Relaxed structures from a DFT study of the aqueous cleavage of the Sn-O bond of Sn(CH3)(OH)2-OSn(OH)2CH3 (a cluster model of a tin-oxo resist) by H2SO4; 3 further explicit waters, its parts already together

They can include metastable forms and fragments. Learned potentials proposed many of the starting structures.

The reactants' complex (2 C, 18 H, 12 O, 1 S and 2 Sn atoms, singlet), relaxed in B3LYP-D4 in a continuum of water:
35
pbc="F F F"
C -3.121 1.821 1.07
Sn -1.246 0.844 1.177
O 0.232 0.582 2.496
O -0.136 2.639 0.554
O -0.392 -0.139 -0.435
Sn 1.555 0.142 -1.213
C 2.532 -1.5 -2.136
O 2.088 -0.739 0.877
O 0.806 1.341 -2.697
O -0.793 -3.225 1.879
S -0.064 -3.575 0.614
O 1.384 -3.283 0.803
O -0.266 -4.99 0.284
O -0.605 -2.706 -0.482
O -2.113 -1.062 1.883
O -0.9 3.219 -1.87
O 2.219 1.827 -0.329
H -3.138 2.37 0.12
H -3.906 1.057 1.115
H -3.176 2.507 1.925
H -0.037 0.003 3.229
H -0.489 2.982 -0.331
H 2.162 -2.41 -1.647
H 3.611 -1.375 -1.972
H 2.286 -1.482 -3.205
H 1.53 -0.306 1.57
H 0.461 0.814 -3.435
H -0.612 4.076 -2.219
H -0.552 -1.15 -0.405
H -1.566 -1.937 1.87
H -2.992 -1.263 1.523
H -0.275 2.544 -2.264
H 0.832 2.46 0.36
H 1.842 -1.713 0.9
H 2.838 1.626 0.392

The products' complex (2 C, 18 H, 12 O, 1 S and 2 Sn atoms, singlet), relaxed in B3LYP-D4 in a continuum of water:
35
pbc="F F F"
C -2.989 3.023 0.936
Sn -1.558 1.507 0.569
O 0.207 1.307 1.534
O -0.311 2.716 -0.797
O -1.775 0.113 -0.836
Sn 1.745 -0.372 -1.749
C 3.571 -1.056 -2.573
O 1.792 -0.356 0.392
O 0.082 -0.092 -2.808
O 0.826 -2.694 1.045
S 0.178 -3.073 -0.256
O 0.186 -4.519 -0.443
O -1.182 -2.509 -0.307
O 1.026 -2.444 -1.353
O -2.37 0.118 2.135
O -0.821 -1.769 3.004
O 1.889 1.693 -1.52
H -2.606 3.645 1.756
H -3.103 3.612 0.018
H -3.931 2.538 1.22
H 0.1 0.966 2.437
H -0.761 3.009 -1.606
H 4.184 -1.433 -1.743
H 4.065 -0.213 -3.072
H 3.346 -1.861 -3.285
H 1.188 0.342 0.835
H -0.664 0.057 -2.173
H -0.213 -2.112 2.302
H -1.588 -0.803 -0.518
H -3.229 -0.282 1.921
H -1.761 -0.633 2.453
H -0.243 -1.45 3.714
H 0.6 2.304 -1.091
H 1.518 -1.241 0.78
H 2.6 1.962 -0.917

An intermediate (2 C, 18 H, 12 O, 1 S and 2 Sn atoms, singlet), relaxed in B3LYP-D4 in a continuum of water:
35
pbc="F F F"
C -2.941 2.188 1.092
Sn -0.926 1.565 0.87
O 0.688 1.533 2.08
O 0.006 3.089 -0.199
O -0.356 0.248 -0.639
Sn 1.595 -0.309 -1.407
C 3.63 -0.767 -1.838
O 2.041 -0.404 0.846
O 0.746 -0.203 -3.246
O -0.139 -4.344 -0.231
S -0.122 -2.894 -0.134
O -1.393 -2.277 -0.59
O 0.201 -2.426 1.242
O 0.98 -2.363 -1.052
O -1.365 -0.329 2.05
O -3.507 -1.543 1.017
O 1.933 1.868 -1.275
H -3.164 2.218 2.166
H -3.041 3.178 0.631
H -3.567 1.443 0.583
H 1.169 2.375 2.026
H -0.586 3.519 -0.836
H 3.837 -1.783 -1.478
H 4.265 -0.037 -1.321
H 3.773 -0.704 -2.926
H 1.655 0.362 1.363
H -0.2 0.001 -3.194
H -3.882 -2.269 1.538
H -0.94 -0.552 -0.685
H -2.253 -0.713 1.796
H -0.731 -1.067 1.856
H -2.868 -1.968 0.4
H 1.169 2.445 -0.871
H 1.542 -1.188 1.18
H 2.753 2.109 -0.813

A reactant or product on its own (1 C, 6 H, 6 O, 1 S and 1 Sn atoms, singlet), relaxed in B3LYP-D4 in a continuum of water:
15
pbc="F F F"
C 1.335 -2.373 -0.365
Sn -0.011 -0.857 0.216
O -1.576 -1.146 1.376
O 0.994 0.732 1.235
O -0.552 0.427 -1.267
S -0.985 1.946 -1.103
O -1.046 2.468 -2.455
O 0.096 2.572 -0.302
O -2.256 1.947 -0.391
H 0.778 -3.059 -1.016
H 2.151 -1.868 -0.896
H 1.675 -2.863 0.556
H -2.138 -0.355 1.455
H 0.808 0.825 2.189
H 0.727 1.602 0.768
